Relaxed structures: I41/amd ThCl4(101) on Fm-3m Mg2Sn(110)

2 cells of ThCl4(101) on 3 of Mg2Sn(110), with [010] along [1-1-2]; the film is strained by +3.0% and −3.0% in the plane and −0.5% along its normal. The learned potential PET-MAD placed the film on the substrate, for up to three pairs of terminations. DFT then relaxed up to 6 Å on each side of the interface, with the rest of the substrate held and the rest of the film rigid, and the same atoms of each slab alone.

The interface (64 Cl, 60 Mg, 30 Sn and 16 Th atoms), relaxed in r2SCAN+rVV10:
170
Lattice="4.7641 6.7374 0 -9.5282 6.7374 0 0 0 60.48" pbc="T T F"
Sn -2.38 3.37 7.591
Sn -7.144 10.107 7.591
Sn -2.38 10.107 7.591
Mg 0.003 1.825 7.876
Mg -4.761 4.908 7.877
Mg 0.003 4.908 7.877
Mg -4.761 8.563 7.876
Mg 0.003 8.563 7.876
Mg -4.761 11.646 7.877
Sn -0.001 0 10.086
Mg -2.381 1.732 10.059
Mg -2.379 5.004 10.057
Mg 2.385 5.004 10.057
Sn -4.766 6.738 10.086
Sn -0.001 6.738 10.086
Mg -7.146 8.47 10.059
Mg -2.381 8.47 10.059
Mg -2.379 11.741 10.057
Mg 0 1.684 12.482
Sn -2.382 3.369 12.482
Sn 2.382 3.369 12.482
Mg -4.764 5.053 12.482
Mg 0 5.053 12.482
Mg -4.764 8.422 12.482
Mg 0 8.422 12.482
Sn -2.382 10.106 12.482
Mg -4.764 11.79 12.482
Sn 0 0 14.864
Mg -2.382 1.684 14.864
Mg -7.146 5.053 14.864
Mg -2.382 5.053 14.864
Mg 2.382 5.053 14.864
Sn -4.764 6.737 14.864
Sn 0 6.737 14.864
Mg -7.146 8.422 14.864
Mg -2.382 8.422 14.864
Mg 0 1.684 17.246
Sn -2.382 3.369 17.246
Sn 2.382 3.369 17.246
Mg -4.764 5.053 17.246
Mg 0 5.053 17.246
Mg -4.764 8.422 17.246
Mg 0 8.422 17.246
Sn -2.382 10.106 17.246
Mg -4.764 11.79 17.246
Sn 0 0 19.628
Mg -2.382 1.684 19.628
Mg -7.146 5.053 19.628
Mg -2.382 5.053 19.628
Mg 2.382 5.053 19.628
Sn -4.764 6.737 19.628
Sn 0 6.737 19.628
Mg -7.146 8.422 19.628
Mg -2.382 8.422 19.628
Mg 0 1.684 22.01
Sn -2.382 3.369 22.01
Sn 2.382 3.369 22.01
Mg -4.764 5.053 22.01
Mg 0 5.053 22.01
Mg -4.764 8.422 22.01
Mg 0 8.422 22.01
Sn -2.382 10.106 22.01
Mg -4.764 11.79 22.01
Sn 0 0 24.392
Mg -2.382 1.684 24.392
Mg -7.146 5.053 24.392
Mg -2.382 5.053 24.392
Mg 2.382 5.053 24.392
Sn -4.764 6.737 24.392
Sn 0 6.737 24.392
Mg -7.146 8.422 24.392
Mg -2.382 8.422 24.392
Mg 0 1.653 26.832
Sn -2.358 3.368 26.779
Sn 2.359 3.353 26.808
Mg -4.769 5.08 26.785
Mg -0.002 5.127 26.784
Mg -4.76 8.38 26.784
Mg -0.008 8.416 26.783
Sn -2.388 10.111 26.791
Mg -4.764 11.78 26.831
Mg -2.346 5.232 28.982
Mg -7.096 5.136 29.075
Mg 2.275 5.162 29.052
Mg -7.081 8.337 29.132
Mg 2.363 8.343 29.061
Mg -2.426 8.377 29.131
Sn -4.753 6.74 29.161
Sn -0.014 6.833 29.177
Sn -4.769 13.412 29.346
Cl -1.805 3.474 30.885
Cl -6.876 10.297 31.025
Cl -2.877 10.326 31.073
Cl 2.371 6.854 32.168
Th -4.896 11.854 32.234
Cl -4.789 5.688 32.445
Cl -8.053 7.353 32.702
Cl -1.405 6.607 32.785
Cl 0.204 9.205 32.985
Th -2.57 4.246 33.377
Cl -5.044 9.037 33.705
Cl 0.091 4.261 34.444
Th 0.93 6.873 34.517
Cl -2.844 11.314 34.479
Th -6.103 6.772 34.62
Cl 3.349 5.403 34.81
Cl -2.142 2.164 35.208
Cl -3.669 5.503 35.481
Cl -8.066 8.239 35.921
Cl -1.069 8.172 35.923
Cl -5.832 6.525 37.42
Cl 1.315 6.525 37.42
Cl -0.595 2.912 37.98
Cl -2.977 9.649 37.98
Cl -4.22 3.608 38.346
Cl -2.454 6.066 38.316
Cl -6.602 10.346 38.346
Cl -4.836 12.804 38.316
Th -7.782 7.975 38.747
Th -0.636 7.975 38.747
Th -1.962 3.854 40.15
Th -4.344 10.592 40.15
Cl -5.508 8.21 40.534
Cl 1.638 8.21 40.534
Cl -7.291 5.761 40.584
Cl -0.145 5.761 40.584
Cl 0.386 2.192 40.917
Cl -1.996 8.929 40.917
Cl -3.924 5.291 41.476
Cl 3.222 5.291 41.476
Cl -1.671 3.583 43.011
Cl -4.053 10.321 43.011
Cl -5.963 6.708 43.571
Cl 1.183 6.708 43.571
Cl -0.059 0.667 43.937
Cl 1.706 3.125 43.907
Cl -2.441 7.404 43.937
Cl -0.676 9.862 43.907
Th -3.622 5.033 44.338
Th 3.524 5.033 44.338
Th -7.33 7.65 45.741
Th -0.184 7.65 45.741
Cl -1.348 5.268 46.125
Cl -3.73 12.005 46.125
Cl -3.131 2.819 46.175
Cl -5.513 9.557 46.175
Cl -4.982 5.987 46.508
Cl 2.164 5.987 46.508
Cl 0.236 2.349 47.067
Cl -2.146 9.087 47.067
Cl -7.041 7.397 48.625
Cl 0.105 7.397 48.625
Cl -1.673 3.711 49.079
Cl -4.055 10.448 49.079
Cl -5.385 4.431 49.442
Cl 1.761 4.431 49.442
Cl -3.644 6.952 49.462
Cl 3.502 6.952 49.462
Th 0.57 2.096 49.996
Th -1.812 8.834 49.996
Th -3.127 4.714 51.147
Th -5.51 11.452 51.147
Cl -6.658 9.072 51.737
Cl 0.488 9.072 51.737
Cl -8.48 6.631 51.809
Cl -1.334 6.631 51.809
Cl -0.86 3.145 52.171
Cl -3.242 9.883 52.171
Cl -4.651 5.734 52.94
Cl 2.495 5.734 52.94

The strained slab of I41/amd ThCl4(101) alone (64 Cl and 16 Th atoms), relaxed in r2SCAN+rVV10:
80
Lattice="4.7641 6.7374 0 -9.5282 6.7374 0 0 0 34.56" pbc="T T F"
Cl -0.952 3.237 6.572
Cl -3.337 9.981 6.565
Cl -4.755 5.801 7.37
Cl 2.39 5.799 7.369
Cl -6.648 9.035 7.734
Cl 0.495 9.037 7.737
Cl -8.495 6.63 7.838
Cl -1.344 6.626 7.832
Th -2.48 4.229 8.37
Th -4.862 10.967 8.369
Th -6.171 6.84 9.546
Th 0.975 6.839 9.546
Cl -1.956 1.989 10.072
Cl -0.226 4.504 10.089
Cl -4.339 8.729 10.073
Cl -2.601 11.237 10.082
Cl -3.915 5.224 10.454
Cl 3.228 5.22 10.454
Cl -8.08 8.281 10.926
Cl -0.935 8.279 10.926
Cl -5.843 6.579 12.476
Cl 1.303 6.579 12.476
Cl -0.607 2.966 13.036
Cl -2.989 9.704 13.036
Cl -4.231 3.662 13.401
Cl -2.466 6.121 13.372
Cl -6.613 10.4 13.401
Cl -4.848 12.858 13.372
Th -7.794 8.029 13.803
Th -0.647 8.029 13.803
Th -1.974 3.908 15.206
Th -4.356 10.646 15.206
Cl -7.302 5.815 15.64
Cl -0.156 5.815 15.64
Cl -5.519 8.264 15.59
Cl 1.627 8.264 15.59
Cl 0.374 2.246 15.973
Cl -2.008 8.983 15.973
Cl -3.936 5.345 16.532
Cl 3.21 5.345 16.532
Cl -1.683 3.637 18.067
Cl -4.065 10.375 18.067
Cl -5.975 6.762 18.627
Cl 1.171 6.762 18.627
Cl -0.071 0.721 18.993
Cl 1.694 3.179 18.963
Cl -2.453 7.458 18.993
Cl -0.688 9.916 18.963
Th -3.633 5.088 19.395
Th 3.513 5.088 19.395
Th -7.342 7.704 20.797
Th -0.196 7.704 20.797
Cl -3.142 2.873 21.231
Cl -1.359 5.322 21.181
Cl -5.524 9.611 21.231
Cl -3.741 12.059 21.181
Cl -4.994 6.042 21.564
Cl 2.152 6.042 21.564
Cl 0.224 2.403 22.123
Cl -2.157 9.141 22.123
Cl -7.052 7.451 23.681
Cl 0.094 7.451 23.681
Cl -1.685 3.765 24.135
Cl -4.067 10.502 24.135
Cl -5.396 4.486 24.498
Cl 1.75 4.486 24.498
Cl -3.656 7.006 24.518
Cl 3.49 7.006 24.518
Th 0.559 2.15 25.052
Th -1.823 8.888 25.052
Th -3.139 4.769 26.203
Th -5.521 11.506 26.203
Cl -6.67 9.126 26.793
Cl 0.477 9.126 26.793
Cl -8.492 6.685 26.865
Cl -1.345 6.685 26.865
Cl -0.872 3.199 27.227
Cl -3.254 9.937 27.227
Cl -4.663 5.788 27.996
Cl 2.483 5.788 27.996
